Relaxed structures: P4/nmm ZrSiS(001) on Pmc21 InGaN2(100) [wurtzite (11-20)]

5 cells of ZrSiS(001) on 2 of InGaN2(100), with [2-10] along [01-1]; the film is strained by +4.4% and −2.7% in the plane and −0.3% along its normal. The learned potential PET-MAD placed the film on the substrate, for up to three pairs of terminations. DFT then relaxed up to 6 Å on each side of the interface, with the rest of the substrate held and the rest of the film rigid, and the same atoms of each slab alone.

The interface (28 Ga, 28 In, 56 N, 20 S, 20 Si and 20 Zr atoms), relaxed in r2SCAN+rVV10:
172
Lattice="5.4497 5.8485 0 -5.4497 5.8485 0 0 0 51.84" pbc="T T F"
N 1.891 2.066 6.668
N -0.834 3.784 6.664
N 1.891 7.915 6.668
N -0.834 9.632 6.664
Ga 0.09 2.215 6.991
Ga -2.634 3.635 6.99
Ga 2.816 3.635 6.99
Ga 0.09 8.063 6.991
In -0.02 4.876 8.301
In -2.745 6.823 8.302
In 2.705 6.823 8.302
In -0.02 10.724 8.301
N -0.578 1.088 8.408
N -3.301 4.763 8.408
N 2.149 4.763 8.408
N -0.578 6.936 8.408
N -0.767 3.783 10.027
N -3.494 7.915 10.03
N 1.956 7.915 10.03
N -0.767 9.631 10.027
Ga 0.01 2.002 10.081
Ga -2.714 3.847 10.08
Ga 2.736 3.847 10.08
Ga 0.01 7.85 10.081
N -0.553 1.078 11.715
N -3.278 4.771 11.715
In 0.001 4.837 11.715
N 2.172 4.771 11.715
In -2.724 6.86 11.715
N -0.553 6.926 11.715
In 2.726 6.86 11.715
In 0.001 10.685 11.715
Ga 0.007 1.987 13.386
N -0.774 3.763 13.386
Ga -2.717 3.862 13.386
Ga 2.732 3.862 13.386
Ga 0.007 7.835 13.386
N -3.499 7.934 13.386
N 1.951 7.934 13.386
N -0.774 9.612 13.386
N -0.553 1.078 15.056
N -3.278 4.771 15.056
In 0.001 4.837 15.056
N 2.172 4.771 15.056
In -2.724 6.86 15.056
N -0.553 6.926 15.056
In 2.726 6.86 15.056
In 0.001 10.685 15.056
Ga 0.007 1.987 16.727
N -0.774 3.763 16.727
Ga -2.717 3.862 16.727
Ga 2.732 3.862 16.727
Ga 0.007 7.835 16.727
N -3.499 7.934 16.727
N 1.951 7.934 16.727
N -0.774 9.612 16.727
N -0.553 1.078 18.398
N -3.278 4.771 18.398
In 0.001 4.837 18.398
N 2.172 4.771 18.398
In -2.724 6.86 18.398
N -0.553 6.926 18.398
In 2.726 6.86 18.398
In 0.001 10.685 18.398
Ga 0.007 1.987 20.068
N -0.774 3.763 20.068
Ga -2.717 3.862 20.068
Ga 2.732 3.862 20.068
Ga 0.007 7.835 20.068
N -3.499 7.934 20.068
N 1.951 7.934 20.068
N -0.774 9.612 20.068
N -0.553 1.078 21.739
N -3.278 4.771 21.739
In 0.001 4.837 21.739
N 2.172 4.771 21.739
In -2.724 6.86 21.739
N -0.553 6.926 21.739
In 2.726 6.86 21.739
In 0.001 10.685 21.739
Ga 0.007 1.987 23.409
N -0.774 3.763 23.409
Ga -2.717 3.862 23.409
Ga 2.732 3.862 23.409
Ga 0.007 7.835 23.409
N -3.499 7.934 23.409
N 1.951 7.934 23.409
N -0.774 9.612 23.409
N -0.565 1.079 25.044
N 2.165 4.773 25.042
N -0.551 6.911 25.048
N -3.279 4.769 25.08
In -0.004 4.814 25.094
In -2.721 6.863 25.083
In 2.709 6.865 25.085
In -0.007 10.691 25.082
Ga 0.006 1.94 26.742
Ga 2.701 3.887 26.737
Ga -0.035 7.825 26.735
N 1.934 2.105 26.769
N -0.785 3.716 26.796
Ga -2.721 3.862 26.773
N 1.923 7.947 26.788
N -0.802 9.601 26.76
N -0.515 0.923 28.293
N 2.046 4.867 28.252
In -0.03 4.981 28.333
In 2.859 6.795 28.309
N -0.662 6.977 28.321
N -3.215 4.729 28.436
In -2.745 6.789 28.362
In 0.138 10.623 28.353
S -1.886 2.027 30.948
S -3.941 6.802 30.945
S 0.314 9.138 30.893
S 2.57 4.37 31.03
S -0.676 5.438 30.992
Zr -2.917 4.374 31.843
Zr 0.384 3.2 31.941
Zr 4.715 5.567 31.928
Zr 1.455 6.696 31.947
Zr -1.795 7.93 31.931
Si -2.35 6.128 34.034
Si 1.994 8.487 34.036
Si -0.175 1.458 34.054
Si 2.014 2.622 34.1
Si -1.279 3.792 34.076
Si -4.527 4.973 34.069
Si 0.913 4.957 34.063
Si 3.09 6.141 34.098
Si -0.177 7.307 34.086
Si -1.262 9.655 34.055
Zr -1.811 2.043 36.244
Zr 2.549 4.382 36.244
Zr -0.721 5.552 36.244
Zr -3.99 6.721 36.244
Zr 0.369 9.061 36.244
S 0.369 3.212 37.12
S -2.901 4.382 37.12
S 4.729 5.551 37.12
S 1.459 6.721 37.12
S -1.811 7.891 37.12
S -1.81 2.043 39.094
S 2.55 4.382 39.094
S -0.72 5.552 39.094
S -3.99 6.721 39.094
S 0.37 9.061 39.094
Zr 0.37 3.212 39.971
Zr -2.899 4.382 39.971
Zr 4.73 5.551 39.971
Zr 1.46 6.721 39.971
Zr -1.809 7.891 39.971
Si -0.174 1.457 42.114
Si 2.007 2.629 42.138
Si -1.262 3.799 42.138
Si -4.532 4.968 42.138
Si 0.916 4.966 42.114
Si -2.354 6.136 42.114
Si 3.097 6.138 42.138
Si -0.173 7.308 42.138
Si 2.006 8.475 42.114
Si -1.264 9.645 42.114
Zr -1.806 2.044 44.281
Zr 2.553 4.383 44.281
Zr -0.716 5.553 44.281
Zr -3.986 6.722 44.281
Zr 0.374 9.062 44.281
S 0.373 3.213 45.22
S -2.897 4.383 45.22
S 4.732 5.553 45.22
S 1.463 6.722 45.22
S -1.807 7.892 45.22

The strained slab of P4/nmm ZrSiS(001) alone (20 S, 20 Si and 20 Zr atoms), relaxed in r2SCAN+rVV10:
60
Lattice="5.4497 5.8485 0 -5.4497 5.8485 0 0 0 28" pbc="T T F"
S -1.808 2.04 6.847
S 2.552 4.38 6.847
S -0.718 5.549 6.847
S -3.988 6.719 6.847
S 0.372 9.059 6.847
Zr 0.372 3.21 7.812
Zr -2.898 4.38 7.812
Zr 4.732 5.55 7.812
Zr 1.462 6.719 7.812
Zr -1.808 7.889 7.812
Si -0.173 1.456 9.947
Si 0.917 4.965 9.947
Si -2.353 6.134 9.947
Si 2.007 8.474 9.947
Si -1.263 9.644 9.947
Si 2.007 2.625 9.985
Si -1.263 3.795 9.985
Si -4.533 4.965 9.985
Si 3.097 6.134 9.985
Si -0.173 7.304 9.985
Zr -1.808 2.04 12.142
Zr 2.552 4.38 12.142
Zr -0.718 5.549 12.142
Zr -3.988 6.719 12.142
Zr 0.372 9.058 12.142
S 0.372 3.21 13.019
S -2.898 4.379 13.019
S 4.731 5.549 13.019
S 1.462 6.719 13.019
S -1.808 7.888 13.019
S -1.807 2.04 14.993
S 2.552 4.38 14.993
S -0.718 5.549 14.993
S -3.987 6.719 14.993
S 0.372 9.058 14.993
Zr 0.373 3.21 15.869
Zr -2.897 4.379 15.869
Zr 4.733 5.549 15.869
Zr 1.463 6.719 15.869
Zr -1.807 7.888 15.869
Si -0.171 1.455 18.012
Si 2.01 2.627 18.036
Si -1.26 3.796 18.036
Si -4.53 4.966 18.036
Si 0.918 4.964 18.012
Si -2.351 6.133 18.012
Si 3.1 6.136 18.036
Si -0.17 7.305 18.036
Si 2.008 8.473 18.012
Si -1.261 9.643 18.012
Zr -1.804 2.041 20.179
Zr 2.556 4.381 20.179
Zr -0.714 5.55 20.179
Zr -3.983 6.72 20.179
Zr 0.376 9.059 20.179
S 0.375 3.211 21.119
S -2.894 4.38 21.119
S 4.735 5.55 21.119
S 1.465 6.72 21.119
S -1.804 7.89 21.119

The interface (28 Ga, 28 In, 56 N, 20 S, 20 Si and 20 Zr atoms), relaxed in r2SCAN+rVV10:
172
Lattice="5.4497 5.8485 0 -5.4497 5.8485 0 0 0 51.2" pbc="T T F"
N -0.559 1.085 6.721
N -3.285 4.765 6.722
N 2.165 4.765 6.722
N -0.559 6.934 6.721
In 0.112 4.96 6.827
In -2.61 6.738 6.83
In 2.839 6.738 6.83
In 0.112 10.808 6.827
Ga 0.002 1.978 8.339
N 1.946 2.096 8.331
N -0.779 3.754 8.33
Ga -2.723 3.872 8.339
Ga 2.727 3.872 8.339
Ga 0.002 7.827 8.339
N 1.946 7.945 8.331
N -0.779 9.603 8.33
N -0.546 1.08 10.038
N -3.271 4.769 10.039
In 0.004 4.834 10.038
N 2.178 4.769 10.039
In -2.72 6.862 10.038
N -0.546 6.928 10.038
In 2.729 6.862 10.038
In 0.004 10.683 10.038
Ga 0.007 1.987 11.699
N -0.774 3.763 11.699
Ga -2.717 3.862 11.699
Ga 2.732 3.862 11.699
Ga 0.007 7.835 11.699
N -3.499 7.934 11.699
N 1.951 7.934 11.699
N -0.774 9.612 11.699
N -0.553 1.078 13.369
N -3.278 4.771 13.369
In 0.001 4.837 13.369
N 2.172 4.771 13.369
In -2.724 6.86 13.369
N -0.553 6.926 13.369
In 2.726 6.86 13.369
In 0.001 10.685 13.369
Ga 0.007 1.987 15.04
N -0.774 3.763 15.04
Ga -2.717 3.862 15.04
Ga 2.732 3.862 15.04
Ga 0.007 7.835 15.04
N -3.499 7.934 15.04
N 1.951 7.934 15.04
N -0.774 9.612 15.04
N -0.553 1.078 16.71
N -3.278 4.771 16.71
In 0.001 4.837 16.71
N 2.172 4.771 16.71
In -2.724 6.86 16.71
N -0.553 6.926 16.71
In 2.726 6.86 16.71
In 0.001 10.685 16.71
Ga 0.007 1.987 18.381
N -0.774 3.763 18.381
Ga -2.717 3.862 18.381
Ga 2.732 3.862 18.381
Ga 0.007 7.835 18.381
N -3.499 7.934 18.381
N 1.951 7.934 18.381
N -0.774 9.612 18.381
N -0.553 1.078 20.051
N -3.278 4.771 20.051
In 0.001 4.837 20.051
N 2.172 4.771 20.051
In -2.724 6.86 20.051
N -0.553 6.926 20.051
In 2.726 6.86 20.051
In 0.001 10.685 20.051
Ga 0.007 1.987 21.722
N -0.774 3.763 21.722
Ga -2.717 3.862 21.722
Ga 2.732 3.862 21.722
Ga 0.007 7.835 21.722
N -3.499 7.934 21.722
N 1.951 7.934 21.722
N -0.774 9.612 21.722
N -0.553 1.078 23.393
N -3.278 4.771 23.393
In 0.001 4.837 23.393
N 2.172 4.771 23.393
In -2.724 6.86 23.393
N -0.553 6.926 23.393
In 2.726 6.86 23.393
In 0.001 10.685 23.393
Ga 0.003 2.019 25.028
Ga -2.708 3.846 25.019
Ga 2.716 3.858 25.036
Ga 0.012 7.823 25.04
N -0.785 9.595 25.043
N -0.769 3.793 25.103
N -3.501 7.927 25.091
N 1.954 7.923 25.059
N -0.589 1.076 26.646
N -3.255 4.81 26.661
N 2.052 4.791 26.668
N -0.59 6.901 26.722
In 0.022 10.744 26.674
In 2.675 6.846 26.794
In -2.722 6.862 26.802
In -0.08 4.805 26.898
Ga -2.633 3.734 28.128
Ga -0.093 8.158 28.11
Ga 0.133 1.92 28.22
Ga 2.68 3.756 28.156
N 1.734 8.1 28.212
N -0.941 9.821 28.254
N -0.818 3.506 28.531
N -3.436 7.867 28.554
S 0.106 0.572 30.359
S 1.392 4.231 30.43
S -2.104 5.257 30.406
S -0.797 8.518 30.598
S 2.429 7.496 30.669
Zr -3.11 7.573 31.232
Zr -0.894 2.972 31.288
Zr 1.294 9.85 31.449
Zr 3.5 5.259 31.453
Zr 0.232 6.373 31.48
Si 0.744 2.302 33.507
Si 2.936 3.439 33.516
Si -0.337 4.626 33.534
Si -3.627 5.822 33.504
Si 4.029 6.995 33.54
Si -2.509 3.468 33.571
Si 1.86 5.784 33.617
Si -1.458 6.953 33.567
Si 0.753 8.128 33.571
Si -0.336 10.471 33.585
Zr 0.205 0.529 35.727
Zr 1.295 4.038 35.727
Zr -1.975 5.208 35.727
Zr 2.385 7.547 35.727
Zr -0.885 8.717 35.727
S -0.886 2.868 36.603
S 3.474 5.208 36.603
S 0.204 6.377 36.603
S -3.066 7.547 36.603
S 1.294 9.886 36.603
S 0.205 0.529 38.577
S 1.295 4.038 38.577
S -1.975 5.208 38.577
S 2.385 7.547 38.577
S -0.885 8.717 38.577
Zr -0.884 2.868 39.454
Zr 3.475 5.208 39.454
Zr 0.206 6.377 39.454
Zr -3.064 7.547 39.454
Zr 1.296 9.886 39.454
Si 0.753 2.285 41.621
Si -2.517 3.455 41.621
Si 2.931 3.453 41.597
Si -0.339 4.622 41.597
Si -3.609 5.792 41.597
Si 1.843 5.794 41.621
Si -1.427 6.964 41.621
Si 4.021 6.962 41.597
Si 0.751 8.131 41.597
Si -0.337 10.473 41.621
Zr 0.209 0.53 43.764
Zr 1.299 4.039 43.764
Zr -1.971 5.209 43.764
Zr 2.389 7.548 43.764
Zr -0.881 8.718 43.764
S -0.882 2.869 44.703
S 3.478 5.209 44.703
S 0.208 6.378 44.703
S -3.062 7.548 44.703
S 1.298 9.888 44.703
